Relaxed surfaces of Ba2Sr3O9 (P1)

Miller indices refer to the conventional cell with roughly a = 6.6 Å, b = 7.4 Å, c = 9.9 Å, alpha = 111.2°, beta = 103.5°, gamma = 90.2°. A slab's termination, or an adsorbate's site, needn't be the most stable one. Unless it was free, the lattice is the bulk crystal's, which may come from another functional.

A (1-21) slab (16 Ba, 72 O and 24 Sr atoms), relaxed in r2SCAN with the first 56 atoms held:
112
Lattice="10.656 0 0 2.6475 12.9065 0 0 0 27.0511" pbc="T T F"
O 10.679 5.197 11.118
O 10.68 0.166 11.209
O 2.61 7.787 11.199
O 8.007 7.935 11.166
O 5.244 10.47 11.171
O 5.75 5.166 11.262
O 10.618 10.535 11.25
O 5.023 0.171 11.4
Ba 5.318 7.753 11.742
Ba 10.618 7.842 11.832
Sr 2.532 0.168 11.868
Sr 8.118 0.155 11.945
O 2.574 2.676 11.854
Sr 5.334 2.686 11.946
Sr 10.65 2.672 11.918
Sr 8.142 5.172 11.938
O 8.05 2.67 11.991
Sr 2.519 5.206 11.961
Ba 2.641 10.432 12.028
Ba 7.952 10.501 12.136
O 4.952 5.182 12.517
O 10.677 5.208 12.6
O 7.968 7.699 12.616
O 5.275 10.474 12.64
O 5.737 0.185 12.71
O 10.648 0.181 12.687
O 2.587 7.792 12.67
O 10.652 10.417 12.715
O 2.693 0.043 14.337
O 5.281 2.633 14.418
O 10.678 2.781 14.385
O 7.915 5.317 14.389
O 5.342 7.918 14.428
O 8.421 0.012 14.48
O 2.633 5.381 14.468
O 10.341 7.923 14.619
Ba 7.989 2.599 14.96
Ba 2.633 2.689 15.05
Sr 7.85 7.92 15.086
Sr 5.312 10.425 15.136
O 7.892 10.429 15.072
Sr 0.156 0.018 15.157
Sr 5.189 0.052 15.179
Ba 5.311 5.279 15.246
Sr 2.78 7.908 15.163
O 2.712 10.422 15.21
Sr 10.652 10.439 15.164
Ba 10.623 5.347 15.354
O 7.622 0.028 15.735
O 2.692 0.054 15.818
O 10.639 2.545 15.834
O 5.258 2.638 15.888
O 2.667 5.263 15.933
O 7.946 5.32 15.858
O 5.31 7.933 15.906
O 11.055 7.938 15.928
O 2.684 0.033 7.906
O 10.62 2.789 7.926
O 8.033 5.379 7.933
O 2.939 10.245 7.917
O 7.933 10.264 7.881
O 10.617 12.853 7.945
O 5.319 2.825 7.988
O 2.492 5.377 8.076
Ba 0.006 0.003 8.544
Ba 5.307 0.071 8.627
Sr 10.573 5.35 8.711
Ba 7.995 2.69 8.764
Sr 5.392 5.319 8.801
Sr 2.653 7.841 8.802
Sr 7.978 7.832 8.786
Sr 5.397 10.322 8.752
Sr 10.53 10.325 8.815
Ba 2.636 2.739 8.858
O 10.605 7.837 8.947
O 5.348 7.822 8.986
O 2.412 10.342 9.32
O 7.954 0.036 9.433
O 10.621 2.755 9.414
O 7.983 5.319 9.426
O 7.991 10.359 9.377
O 5.293 12.902 9.393
O 5.342 2.717 9.471
O 2.945 5.331 9.502
O 10.616 0.165 17.635
O 8.011 7.806 17.594
O 5.342 10.426 17.643
O 10.609 10.369 17.64
O 5.299 0.207 17.694
O 8.005 2.768 17.683
O 2.963 7.775 17.696
O 2.445 2.771 17.77
O 5.365 5.282 18.128
O 10.568 5.272 18.094
Sr 5.387 2.786 18.323
Sr 10.553 2.79 18.264
Sr 2.689 5.285 18.315
Sr 7.968 5.269 18.261
Sr 5.426 7.771 18.301
Sr 10.57 7.785 18.342
Ba 2.651 10.357 18.252
Ba 7.964 10.434 18.309
Ba 7.983 0.141 18.46
Ba 2.652 0.2 18.527
O 10.641 0.258 19.121
O 2.389 7.726 19.078
O 8.021 7.741 19.087
O 5.3 10.273 19.124
O 10.613 10.331 19.126
O 5.333 0.192 19.183
O 2.934 2.864 19.187
O 7.947 2.853 19.179

A (1-21) slab (16 Ba, 72 O and 24 Sr atoms), relaxed in r2SCAN with the first 40 atoms held:
112
Lattice="10.656 0 0 2.6475 12.9065 0 0 0 28.7004" pbc="T T F"
O 10.679 5.197 12.768
O 2.61 7.787 12.849
O 8.007 7.935 12.816
O 5.244 10.47 12.82
O 10.68 0.166 12.859
O 5.75 5.166 12.911
O 10.618 10.535 12.899
O 5.023 0.171 13.05
Ba 5.318 7.753 13.391
Sr 2.532 0.168 13.517
O 2.574 2.676 13.503
Ba 10.618 7.842 13.481
Sr 8.118 0.155 13.594
Sr 5.334 2.686 13.595
O 8.05 2.67 13.641
Sr 10.65 2.672 13.567
Sr 2.519 5.206 13.61
Sr 8.142 5.172 13.588
Ba 2.641 10.432 13.677
Ba 7.952 10.501 13.785
O 4.952 5.182 14.166
O 10.677 5.208 14.249
O 10.648 0.181 14.337
O 7.968 7.699 14.265
O 2.587 7.792 14.319
O 5.275 10.474 14.289
O 5.737 0.185 14.359
O 10.652 10.417 14.364
O 2.693 0.043 15.986
O 10.678 2.781 16.034
O 7.915 5.317 16.038
O 8.421 0.012 16.129
O 5.281 2.633 16.067
O 2.633 5.381 16.118
O 5.342 7.918 16.077
O 10.341 7.923 16.268
Ba 7.989 2.599 16.609
Ba 2.633 2.689 16.699
Sr 7.85 7.92 16.735
O 7.892 10.429 16.722
O 4.884 12.098 8.805
O 2.635 0.334 9.518
O 2.273 10.169 9.547
O 8.059 10.234 9.54
O 7.956 0 9.572
O 10.624 2.798 9.589
O 8.021 5.362 9.586
O 5.292 2.804 9.651
O 2.459 5.367 9.759
Ba 13.266 12.852 10.088
Ba 5.361 0.025 10.242
Ba 7.994 2.671 10.43
Sr 5.419 5.31 10.442
Sr 10.531 5.33 10.36
Sr 2.601 7.818 10.45
Sr 7.999 7.821 10.437
Sr 5.384 10.209 10.41
Sr 10.562 10.288 10.44
Ba 2.624 2.84 10.585
O 5.354 7.771 10.608
O 10.595 7.801 10.645
O 2.759 10.309 10.96
O 7.946 10.336 11.032
O 5.391 12.881 10.976
O 5.341 2.682 11.132
O 10.61 2.74 11.076
O 7.986 5.308 11.079
O 10.602 12.899 11.063
O 2.972 5.361 11.166
Sr 0.15 0 16.823
Sr 5.206 0.038 16.841
Sr 2.781 7.915 16.816
Sr 5.316 10.42 16.817
Sr 10.662 10.425 16.837
Ba 5.304 5.278 16.922
O 2.716 10.421 16.891
Ba 10.634 5.35 16.976
O 7.653 0.03 17.403
O 2.696 0.042 17.469
O 10.61 2.51 17.474
O 5.317 2.608 17.527
O 7.959 5.259 17.496
O 2.661 5.261 17.573
O 5.315 7.938 17.552
O 11.067 7.936 17.566
O 8.012 7.806 19.234
O 5.284 0.183 19.349
O 10.649 0.169 19.299
O 10.608 10.341 19.299
O 5.348 10.411 19.314
O 2.63 2.763 19.369
O 2.969 7.78 19.351
O 10.61 5.263 19.72
O 5.346 5.272 19.777
Sr 5.323 2.774 19.923
O 7.988 2.767 19.873
Sr 10.637 2.779 19.895
Sr 7.98 5.211 19.87
Ba 2.637 10.355 19.927
Sr 2.666 5.3 19.959
Sr 5.439 7.765 19.955
Sr 10.562 7.775 19.984
Ba 7.984 10.431 19.991
Ba 7.989 0.206 20.077
Ba 2.646 0.174 20.183
O 2.383 7.727 20.729
O 8.023 7.714 20.726
O 5.317 0.243 20.837
O 10.643 0.247 20.785
O 5.31 10.268 20.796
O 10.609 10.302 20.784
O 2.664 2.871 20.862
